Relaxed structures from a DFT study of these cases:
- an In dangling bond (backed by two P and one O) near the interface of Al2O3 on In-terminated InP(001)
- an In dangling bond (backed by two P and one O) with added H near the interface of Al2O3 on In-terminated InP(001)

They can include metastable forms and reference structures, such as a clean host or a free molecule. Learned potentials proposed many of the starting structures, and made any amorphous part.

A periodic cell (Al58H3In56O98P48, net moment 1 μB), relaxed in r2SCAN:
263
Lattice="11.8136 0 0 0 11.8136 0 0.3338 0.4991 31.6408" pbc="T T T"
In 0.514 0.139 0.064
In 8.984 3.046 0.125
O 7.891 10.851 0.103
In 2.765 3.315 0.207
In 11.501 6.294 0.153
In 6.06 0.04 0.413
In 8.924 9.232 0.902
In 2.94 9.084 0.994
P 4.522 4.766 1.53
P 7.411 1.778 1.682
P 10.278 4.645 1.675
P 1.551 1.724 1.808
P 1.35 7.411 1.827
P 7.314 7.491 1.763
P 10.646 10.785 1.849
P 4.556 10.635 2.031
In 5.911 3.292 3.118
In 8.96 0.31 3.187
In 11.812 3.201 3.158
In 3.069 6.089 3.195
In 8.847 6.094 3.245
In 0.046 9.112 3.301
In 2.978 0.33 3.364
In 5.976 8.984 3.373
P 1.529 4.642 4.649
P 4.557 1.782 4.71
P 10.369 1.777 4.73
P 7.379 4.645 4.734
P 10.361 7.586 4.707
P 7.502 10.576 4.679
P 4.414 7.58 4.784
P 1.549 10.568 4.775
In 2.941 3.136 6.123
In 6.006 0.24 6.167
In 11.82 0.235 6.181
In 8.901 3.221 6.207
In 0.077 6.135 6.161
In 8.919 9.085 6.198
In 5.903 6.085 6.271
In 3.014 9.124 6.253
P 1.497 1.683 7.658
P 7.473 1.7 7.683
P 10.404 4.688 7.67
P 1.504 7.645 7.677
P 7.427 7.628 7.679
P 4.52 10.605 7.681
P 10.378 10.566 7.68
P 4.194 4.39 7.98
H 3.363 3.55 8.842
In 11.875 3.199 9.148
In 8.945 6.186 9.142
In 8.939 0.232 9.175
In 3.017 0.257 9.152
In 6.059 3.137 9.231
In 2.941 6.243 9.229
In 5.985 9.123 9.163
In 11.852 9.116 9.166
P 10.416 1.715 10.647
P 7.485 4.708 10.639
P 1.52 10.597 10.63
P 4.496 1.703 10.669
P 1.483 4.708 10.665
P 4.516 7.637 10.652
P 10.407 7.627 10.663
P 7.455 10.58 10.656
In 5.991 0.251 12.133
In 2.996 3.223 12.085
In 8.955 3.221 12.106
In 5.993 6.153 12.143
In 2.969 9.082 12.075
In 8.916 9.088 12.126
In 11.868 0.235 12.16
In 11.843 6.146 12.185
P 4.469 10.539 13.497
P 1.509 1.793 13.588
P 7.472 1.775 13.572
P 4.488 4.665 13.581
P 1.52 7.65 13.632
P 7.501 7.591 13.648
P 10.357 10.562 13.624
P 10.394 4.649 13.665
In 3.037 0.259 14.909
In 3.007 6.127 15.05
In 5.997 9.168 14.98
In 8.924 0.308 15.076
In 5.948 3.185 15.072
In 11.77 9.038 15.129
In 11.849 3.192 15.19
In 8.947 6.083 15.191
P 4.641 1.479 16.448
P 4.613 7.587 16.448
P 1.419 10.749 16.37
P 7.287 10.773 16.47
P 1.571 4.707 16.595
P 10.41 1.65 16.673
P 7.425 4.576 16.65
P 10.494 7.456 16.749
In 2.974 9.126 17.449
In 8.822 9.127 17.551
In 3.041 2.935 17.655
In 6.32 6.436 17.97
In 0.332 0.419 18.192
In 8.839 2.99 18.179
O 1.486 7.958 18.353
In 6.034 0.349 18.458
In 0.477 6.165 18.465
O 7.292 8.115 18.603
O 1.498 2.028 18.779
O 7.764 1.402 19.145
O 4.426 3.311 19.154
H 9.599 4.072 19.295
O 2.648 10.157 19.305
O 8.596 10.251 19.364
O 3.337 5.979 19.664
Al 1.286 9.003 19.739
O 4.292 0.677 19.752
O 5.603 10.243 19.804
O 0.67 4.591 19.909
Al 7.113 9.3 19.922
Al 4.564 4.818 19.996
O 6.04 5.821 19.969
O 11.387 9.338 19.978
O 11.522 11.782 20.116
Al 1.087 2.912 20.236
Al 10.073 10.662 20.328
Al 3.948 10.842 20.32
O 11.698 6.941 20.623
Al 4.344 2.224 20.741
Al 7.924 1.413 20.957
O 11.371 2.465 20.998
O 6.213 2.169 21.122
Al 3.04 6.797 21.14
O 2.23 8.321 21.09
O 2.56 2.922 21.224
O 9.491 0.451 21.336
Al 0.398 5.489 21.396
O 7.117 8.235 21.385
Al 6.158 6.714 21.539
Al 10.927 8.334 21.491
O 4.712 4.009 21.584
O 9.534 9.548 21.609
O 8.489 3.057 21.696
Al 11.335 0.801 21.808
O 3.15 10.635 21.985
Al 10.216 3.252 22.129
Al 6.65 3.67 22.122
O 2.065 5.637 22.133
O 4.493 6.898 22.135
O 7.259 11.943 22.133
O 4.231 1.161 22.339
O 10.874 4.882 22.398
O 1.205 0.895 22.547
Al 3.021 4.063 22.587
O 6.87 5.435 22.552
O 9.821 7.382 22.625
Al 2.123 9.244 22.619
Al 8.431 8.567 22.678
O 0.302 9.055 22.668
Al 5.907 1.06 22.807
Al 8.905 11.514 23.01
Al 2.815 12.116 22.997
O 10.8 11.464 23.219
O 10.929 2.286 23.438
O 6.44 2.67 23.571
Al 10.189 6.016 23.645
O 1.564 3.712 23.76
O 2.841 8.092 23.783
O 4.101 4.73 23.872
O 8.497 9.98 23.86
Al 0.992 2.026 23.956
Al 3.772 6.548 23.975
O 7.567 7.701 24.019
Al 11.73 10.217 23.975
O 8.759 1.114 24.152
O 1.748 10.327 24.231
Al 7.16 6.016 24.251
O 8.873 5.189 24.444
O 2.744 1.214 24.543
O 6.087 0.425 24.579
O 11.668 6.351 24.588
Al 7.257 1.736 24.803
O 5.275 6.841 24.849
Al 1.129 5.092 24.865
Al 10.231 1.63 25.093
Al 2.36 8.967 25.249
Al 8.132 8.951 25.288
O 12.018 1.417 25.41
Al 4.988 4.519 25.381
O 6.724 4.752 25.418
O 2.563 5.945 25.382
O 10.953 9.556 25.407
O 6.322 9.561 25.576
O 9.404 7.585 25.753
Al 8.456 4.126 25.894
Al 11.322 7.757 25.869
O 10.154 3.312 25.972
Al 5.372 8.16 26.045
Al 6.041 11.234 26.049
Al 3.652 1.372 26.059
O 4.574 2.935 26.126
O 7.763 2.497 26.251
O 1 4.266 26.447
O 1.204 8.307 26.38
O 3.693 8.739 26.36
O 9.687 0.461 26.483
O 4.526 11.79 26.74
O 8.551 9.721 26.894
Al 10.229 10.515 26.879
Al 0.719 0.963 26.992
O 4.465 5.303 26.997
Al 2.585 5.071 27.137
Al 11.37 3.579 27.236
O 11.062 6.522 27.191
Al 9.297 6.638 27.234
O 6.533 7.447 27.235
O 12.033 11.16 27.231
O 2.358 1.424 27.306
O 8.613 5.042 27.435
O 6.9 12.078 27.397
Al 8.386 1.284 27.589
Al 2.567 8.07 27.744
Al 4.786 3.625 27.889
O 11.51 1.984 28.041
O 1.898 6.409 28.104
Al 7.63 8.855 28.249
Al 5.528 6.314 28.253
O 3.045 3.777 28.366
O 10.781 9.42 28.413
O 4.128 7.526 28.534
Al 5.358 12.14 28.525
O 4.863 2.053 28.617
O 6.13 4.615 28.637
Al 12.057 6.123 28.553
O 6.056 9.681 28.61
O 8.816 7.47 28.655
O 8.539 2.672 28.763
O 11.642 4.42 28.817
O 1.977 9.508 28.85
Al 0.387 10.352 28.764
Al 3.045 1.905 28.936
Al 7.859 4.252 28.903
O 9.197 12.118 29.029
O 3.662 11.931 29.334
Al 10.648 1.21 29.415
Al 5.148 8.545 29.558
Al 9.988 8.396 29.672
O 11.452 7.11 29.798
O 8.448 9.538 29.76
O 6.107 7.09 29.914
O 11.784 11.7 29.891
Al 2.999 10.489 29.967
Al 8.03 11.208 29.99
O 6.428 12.017 30.007
O 1.726 2.146 30.142
Al 0.556 3.489 30.168
O 8.113 4.841 30.603
O 10.904 2.473 30.721
O 4.152 9.36 30.707
H 4.287 3 30.857
O 1.274 4.741 31.182
O 10.36 8.441 31.424
O 2.101 10.83 31.431
In 6.796 6.223 31.634

A periodic cell (Al58H3In56O98P48, net moment 1 μB), relaxed in r2SCAN:
263
Lattice="11.8136 0 0 0 11.8136 0 0.3338 0.4991 31.6408" pbc="T T T"
In 6.457 5.721 -0.003
In 0.509 0.14 0.069
In 8.986 3.051 0.134
O 7.89 10.859 0.101
In 2.76 3.312 0.21
In 11.508 6.296 0.153
In 6.061 0.051 0.412
In 8.923 9.238 0.893
In 2.94 9.091 1.001
P 4.514 4.766 1.534
P 7.406 1.786 1.687
P 10.29 4.649 1.678
P 1.543 1.728 1.815
P 1.357 7.407 1.828
P 7.313 7.498 1.755
P 10.642 10.788 1.849
P 4.552 10.653 2.029
In 5.888 3.286 3.124
In 8.958 0.317 3.185
In 11.818 3.208 3.178
In 3.064 6.081 3.21
In 8.858 6.104 3.228
In 0.043 9.106 3.289
In 2.976 0.346 3.374
In 5.978 9.005 3.356
P 4.537 1.797 4.737
P 10.36 1.783 4.734
P 1.542 4.632 4.681
P 7.391 4.649 4.702
P 10.36 7.591 4.705
P 7.501 10.585 4.676
P 4.422 7.598 4.769
P 1.554 10.555 4.755
In 11.838 0.234 6.148
In 5.998 0.242 6.162
In 3 3.204 6.219
In 8.867 3.211 6.209
In 0.075 6.134 6.157
In 5.972 6.141 6.187
In 8.926 9.101 6.193
In 3.007 9.122 6.255
P 1.504 1.683 7.636
P 7.427 1.716 7.697
P 4.504 4.691 7.661
P 10.363 4.701 7.654
P 1.497 7.643 7.679
P 7.424 7.645 7.665
P 4.505 10.61 7.681
P 10.383 10.588 7.668
In 11.762 3.123 9.078
In 3.069 6.239 9.094
In 8.909 6.185 9.15
In 8.905 0.232 9.161
In 2.998 0.258 9.157
In 5.946 3.205 9.167
In 5.965 9.123 9.161
In 11.835 9.116 9.164
H 2.645 3.542 9.511
P 1.798 4.392 10.337
P 7.442 4.694 10.623
P 10.401 7.614 10.65
P 1.505 10.594 10.63
P 7.457 10.559 10.648
P 4.5 1.704 10.652
P 10.371 1.701 10.66
P 4.502 7.636 10.653
In 6.007 0.253 12.103
In 8.923 3.235 12.11
In 11.897 6.109 12.129
In 5.99 6.155 12.138
In 2.956 9.081 12.08
In 8.921 9.073 12.124
In 11.856 0.231 12.156
In 3.052 3.153 12.193
P 4.469 10.554 13.477
P 1.479 1.777 13.621
P 7.459 1.773 13.575
P 4.496 4.682 13.614
P 10.393 4.654 13.648
P 1.516 7.649 13.636
P 7.494 7.59 13.648
P 10.348 10.558 13.624
In 3.03 0.242 14.921
In 5.987 9.176 14.97
In 8.915 0.305 15.076
In 5.95 3.182 15.093
In 2.992 6.14 15.068
In 11.764 9.034 15.13
In 11.818 3.202 15.203
In 8.943 6.077 15.187
P 1.407 10.744 16.381
P 4.63 1.475 16.455
P 4.611 7.596 16.451
P 7.278 10.771 16.471
P 1.558 4.706 16.601
P 10.397 1.644 16.681
P 7.423 4.577 16.663
P 10.486 7.453 16.748
In 2.966 9.123 17.455
In 8.814 9.125 17.552
In 3.032 2.935 17.659
In 6.311 6.437 17.975
In 0.326 0.42 18.199
In 8.832 2.988 18.189
O 1.48 7.954 18.36
In 6.027 0.346 18.463
In 0.464 6.165 18.47
O 7.287 8.114 18.609
O 1.491 2.03 18.785
O 7.757 1.398 19.152
O 4.418 3.309 19.158
H 9.599 4.064 19.305
O 2.644 10.154 19.311
O 8.592 10.249 19.367
O 3.334 5.979 19.669
Al 1.281 9.001 19.745
O 4.285 0.675 19.757
O 5.599 10.243 19.809
O 0.664 4.591 19.915
Al 7.109 9.299 19.927
Al 4.56 4.816 20
O 6.035 5.82 19.975
O 11.381 9.336 19.984
O 11.516 11.781 20.123
Al 1.08 2.912 20.242
Al 10.068 10.66 20.333
Al 3.943 10.839 20.326
O 11.689 6.94 20.629
Al 4.337 2.222 20.746
Al 7.918 1.411 20.962
O 11.365 2.464 21.004
O 6.206 2.167 21.128
Al 3.035 6.795 21.145
O 2.224 8.318 21.096
O 2.554 2.921 21.229
O 9.485 0.449 21.342
Al 0.393 5.488 21.402
O 7.112 8.234 21.39
Al 6.152 6.712 21.544
Al 10.921 8.333 21.497
O 4.707 4.008 21.588
O 9.527 9.547 21.615
O 8.483 3.055 21.701
Al 11.329 0.8 21.814
O 3.145 10.633 21.991
Al 10.21 3.251 22.134
Al 6.644 3.668 22.127
O 2.06 5.636 22.138
O 4.488 6.897 22.141
O 7.252 11.941 22.138
O 4.225 1.16 22.344
O 10.869 4.881 22.404
O 1.199 0.893 22.553
Al 3.016 4.061 22.592
O 6.865 5.433 22.558
O 9.815 7.381 22.631
Al 2.117 9.242 22.625
Al 8.424 8.566 22.684
O 0.296 9.054 22.674
Al 5.9 1.058 22.811
Al 8.899 11.512 23.015
Al 2.81 12.115 23.002
O 10.794 11.463 23.225
O 10.923 2.284 23.443
O 6.434 2.669 23.576
Al 10.184 6.015 23.651
O 1.558 3.711 23.765
O 2.836 8.09 23.789
O 4.096 4.729 23.877
O 8.492 9.978 23.866
Al 0.987 2.025 23.961
Al 3.767 6.547 23.979
O 7.561 7.699 24.025
Al 11.724 10.216 23.98
O 8.752 1.113 24.156
O 1.742 10.325 24.237
Al 7.156 6.014 24.256
O 8.868 5.187 24.449
O 2.739 1.212 24.548
O 6.08 0.424 24.583
O 11.663 6.35 24.593
Al 7.251 1.734 24.807
Al 1.124 5.091 24.87
O 5.269 6.838 24.856
Al 10.226 1.627 25.096
Al 8.126 8.949 25.294
Al 2.355 8.965 25.255
O 12.013 1.417 25.415
Al 4.983 4.52 25.386
O 6.719 4.75 25.423
O 2.559 5.942 25.388
O 10.948 9.554 25.412
O 6.316 9.559 25.582
O 9.398 7.583 25.758
Al 8.451 4.124 25.899
Al 11.317 7.755 25.874
O 10.148 3.309 25.976
Al 3.647 1.371 26.063
O 4.568 2.936 26.131
Al 5.367 8.157 26.051
Al 6.035 11.233 26.052
O 7.757 2.494 26.255
O 1.199 8.305 26.386
O 3.688 8.737 26.366
O 9.682 0.458 26.485
O 0.994 4.264 26.452
O 4.521 11.789 26.745
O 8.546 9.718 26.9
Al 10.224 10.513 26.884
Al 0.714 0.961 26.997
O 4.461 5.302 27.004
Al 2.581 5.069 27.142
Al 11.364 3.576 27.24
O 11.056 6.519 27.194
Al 9.292 6.635 27.239
O 6.528 7.445 27.241
O 12.029 11.159 27.235
O 2.353 1.423 27.311
O 8.608 5.039 27.441
O 6.895 12.076 27.4
Al 8.381 1.281 27.591
Al 2.561 8.068 27.75
Al 4.782 3.624 27.894
O 11.504 1.982 28.045
O 1.893 6.407 28.109
Al 5.523 6.312 28.259
Al 7.627 8.851 28.256
O 3.04 3.776 28.372
O 10.778 9.418 28.416
O 4.123 7.526 28.54
Al 5.352 12.14 28.528
O 4.858 2.051 28.622
O 6.126 4.612 28.643
Al 12.052 6.119 28.554
O 6.055 9.679 28.618
O 8.813 7.468 28.661
O 8.537 2.668 28.767
O 11.636 4.417 28.82
Al 0.381 10.352 28.769
Al 3.04 1.902 28.94
Al 7.856 4.248 28.908
O 1.972 9.507 28.856
O 9.192 12.114 29.028
O 3.657 11.929 29.338
Al 10.64 1.21 29.419
Al 5.144 8.543 29.564
Al 9.987 8.393 29.676
O 11.446 7.105 29.799
O 8.446 9.535 29.769
O 6.102 7.087 29.919
O 11.777 11.699 29.896
Al 2.994 10.488 29.972
Al 8.024 11.206 29.99
O 6.423 12.016 30.008
O 1.722 2.144 30.148
Al 0.552 3.487 30.17
O 8.111 4.839 30.608
O 10.9 2.473 30.726
O 4.148 9.36 30.713
H 4.286 2.988 30.872
O 1.273 4.74 31.181
O 10.369 8.447 31.426
O 2.096 10.83 31.436

A periodic cell (Al58H3In56O98P48, net moment 1 μB), relaxed in r2SCAN:
263
Lattice="11.8136 0 0 0 11.8136 0 0.3338 0.4991 31.6408" pbc="T T T"
In 0.514 0.138 0.066
In 8.986 3.046 0.126
O 7.893 10.855 0.099
In 2.76 3.308 0.204
In 11.504 6.289 0.151
In 6.062 0.043 0.412
In 8.925 9.235 0.894
In 2.946 9.083 0.996
P 4.512 4.768 1.512
P 7.411 1.78 1.679
P 10.282 4.644 1.679
P 1.548 1.723 1.813
P 1.359 7.4 1.817
P 7.31 7.499 1.751
P 10.646 10.791 1.839
P 4.556 10.642 2.029
In 5.881 3.28 3.095
In 8.967 0.317 3.184
In 11.812 3.196 3.17
In 3.068 6.076 3.197
In 8.845 6.1 3.227
In 0.045 9.102 3.268
In 2.978 0.335 3.371
In 5.983 9 3.363
P 4.554 1.787 4.713
P 10.364 1.78 4.74
P 1.547 4.624 4.664
P 7.349 4.655 4.689
P 10.36 7.594 4.681
P 1.56 10.532 4.745
P 7.511 10.58 4.677
P 4.422 7.587 4.768
In 11.857 0.217 6.147
In 0.087 6.147 6.124
In 6.003 0.239 6.161
In 3.025 3.204 6.183
In 8.845 3.234 6.182
In 5.95 6.138 6.213
In 8.935 9.088 6.191
In 3.013 9.109 6.255
P 1.611 1.647 7.615
P 10.346 4.758 7.611
P 7.435 1.71 7.692
P 4.479 4.663 7.692
P 1.513 7.615 7.679
P 7.43 7.636 7.671
P 4.524 10.589 7.677
P 10.394 10.567 7.674
In 11.276 2.597 8.546
In 3.051 6.194 9.118
In 3.033 0.22 9.169
In 8.905 0.212 9.172
In 5.957 3.186 9.162
In 8.911 6.181 9.158
In 5.964 9.099 9.158
In 11.851 9.091 9.157
H 0.815 4.033 10.024
P 4.487 1.718 10.649
P 7.445 4.686 10.623
P 4.51 7.611 10.649
P 1.513 10.576 10.631
P 10.37 1.661 10.719
P 10.394 7.622 10.665
P 7.431 10.553 10.654
P 1.664 4.852 10.809
In 5.998 0.265 12.117
In 8.923 3.232 12.108
In 5.998 6.149 12.147
In 2.974 9.069 12.07
In 8.908 9.089 12.135
In 11.874 0.202 12.182
In 3.045 3.173 12.159
In 11.825 6.209 12.238
P 4.473 10.546 13.48
P 1.503 1.774 13.608
P 7.463 1.776 13.585
P 4.507 4.667 13.614
P 10.354 10.545 13.645
P 10.394 4.646 13.658
P 7.5 7.585 13.655
P 1.533 7.671 13.668
In 3.044 0.244 14.921
In 5.997 9.174 14.976
In 8.923 0.306 15.079
In 5.953 3.176 15.101
In 3.009 6.123 15.072
In 11.846 3.192 15.197
In 8.95 6.081 15.197
In 11.763 9.035 15.162
P 1.42 10.746 16.384
P 4.637 1.471 16.465
P 4.618 7.592 16.453
P 7.284 10.774 16.474
P 1.565 4.705 16.606
P 10.409 1.647 16.678
P 7.434 4.575 16.663
P 10.488 7.447 16.769
In 2.976 9.12 17.462
In 8.817 9.129 17.556
In 3.037 2.932 17.662
In 6.323 6.437 17.976
In 0.333 0.417 18.2
In 8.846 2.989 18.191
O 1.484 7.953 18.36
In 6.034 0.349 18.469
In 0.462 6.165 18.475
O 7.29 8.117 18.61
O 1.494 2.028 18.788
O 7.767 1.402 19.152
O 4.424 3.311 19.158
H 9.613 4.072 19.302
O 2.646 10.155 19.313
O 8.593 10.253 19.37
O 3.34 5.98 19.669
Al 1.284 9 19.746
O 4.287 0.677 19.759
O 5.602 10.244 19.811
O 0.67 4.591 19.918
Al 7.112 9.301 19.929
Al 4.565 4.817 20
O 6.041 5.82 19.974
O 11.384 9.337 19.982
O 11.52 11.781 20.122
Al 1.085 2.912 20.244
Al 10.071 10.662 20.334
Al 3.946 10.841 20.328
O 11.697 6.941 20.631
Al 4.342 2.224 20.747
Al 7.924 1.413 20.963
O 11.368 2.464 21.004
O 6.212 2.168 21.126
Al 3.04 6.796 21.145
O 2.229 8.32 21.096
O 2.559 2.922 21.23
O 9.49 0.45 21.342
Al 0.399 5.489 21.405
O 7.116 8.235 21.39
Al 6.157 6.713 21.544
Al 10.925 8.334 21.497
O 4.712 4.008 21.588
O 9.532 9.547 21.614
O 8.488 3.057 21.7
Al 11.333 0.801 21.814
O 3.149 10.634 21.992
Al 10.214 3.253 22.134
Al 6.648 3.669 22.126
O 2.066 5.638 22.139
O 4.493 6.898 22.14
O 7.257 11.942 22.137
O 4.23 1.161 22.345
O 10.873 4.882 22.404
O 1.203 0.895 22.552
Al 3.021 4.062 22.593
O 6.87 5.434 22.556
O 9.819 7.382 22.63
Al 2.121 9.244 22.624
Al 8.428 8.567 22.683
O 0.301 9.056 22.672
Al 5.905 1.058 22.812
Al 8.904 11.513 23.016
Al 2.814 12.117 23.002
O 10.799 11.464 23.224
O 10.928 2.285 23.442
O 6.439 2.669 23.575
Al 10.188 6.017 23.651
O 1.562 3.713 23.763
O 2.84 8.091 23.788
O 4.1 4.729 23.876
O 8.496 9.979 23.865
Al 0.991 2.026 23.961
Al 3.77 6.548 23.979
O 7.565 7.7 24.023
Al 11.729 10.217 23.98
O 8.757 1.114 24.155
O 1.746 10.327 24.236
Al 7.16 6.015 24.255
O 8.872 5.188 24.448
O 2.742 1.214 24.547
O 6.085 0.424 24.582
O 11.668 6.351 24.591
Al 7.255 1.735 24.807
Al 1.129 5.092 24.869
O 5.273 6.839 24.854
Al 10.23 1.628 25.096
Al 8.13 8.95 25.292
Al 2.359 8.966 25.254
O 12.017 1.417 25.414
Al 4.987 4.52 25.385
O 6.723 4.751 25.421
O 2.563 5.944 25.386
O 10.952 9.555 25.411
O 6.32 9.56 25.578
O 9.403 7.583 25.755
Al 8.455 4.124 25.898
Al 11.321 7.757 25.873
O 10.152 3.311 25.974
Al 5.371 8.159 26.048
Al 3.651 1.372 26.063
O 4.573 2.936 26.13
Al 6.04 11.233 26.052
O 7.761 2.496 26.254
O 1.203 8.306 26.384
O 3.692 8.738 26.364
O 9.686 0.459 26.485
O 0.999 4.264 26.451
O 4.525 11.789 26.742
O 8.549 9.719 26.897
Al 10.227 10.514 26.882
Al 0.719 0.961 26.995
O 4.465 5.303 27.002
Al 2.585 5.07 27.142
Al 11.369 3.577 27.238
O 11.061 6.52 27.192
Al 9.296 6.636 27.236
O 6.533 7.446 27.236
O 12.033 11.159 27.233
O 2.358 1.424 27.31
O 8.612 5.041 27.438
O 6.899 12.078 27.398
Al 8.385 1.283 27.591
Al 2.566 8.068 27.748
Al 4.786 3.624 27.892
O 11.509 1.982 28.043
O 1.897 6.407 28.108
Al 5.528 6.313 28.255
Al 7.629 8.852 28.252
O 3.045 3.777 28.371
O 10.781 9.419 28.414
O 4.127 7.525 28.536
Al 5.357 12.139 28.527
O 4.863 2.051 28.619
O 6.129 4.614 28.641
Al 12.056 6.12 28.553
O 6.055 9.681 28.608
O 8.816 7.468 28.657
O 8.536 2.67 28.766
O 11.638 4.418 28.817
Al 0.386 10.35 28.766
Al 3.045 1.903 28.94
Al 7.859 4.25 28.906
O 1.976 9.506 28.854
O 9.197 12.116 29.028
O 3.66 11.93 29.336
Al 10.647 1.207 29.417
Al 5.148 8.546 29.558
Al 9.988 8.393 29.674
O 11.45 7.106 29.798
O 8.447 9.536 29.763
O 6.11 7.092 29.911
O 11.784 11.698 29.892
Al 2.998 10.488 29.97
Al 8.029 11.206 29.989
O 6.427 12.014 30.007
O 1.724 2.145 30.145
Al 0.553 3.486 30.168
O 8.116 4.842 30.604
O 10.902 2.471 30.722
O 4.154 9.361 30.708
H 4.283 2.975 30.869
O 1.271 4.738 31.18
O 10.364 8.441 31.424
O 2.102 10.828 31.435
In 6.796 6.224 31.63
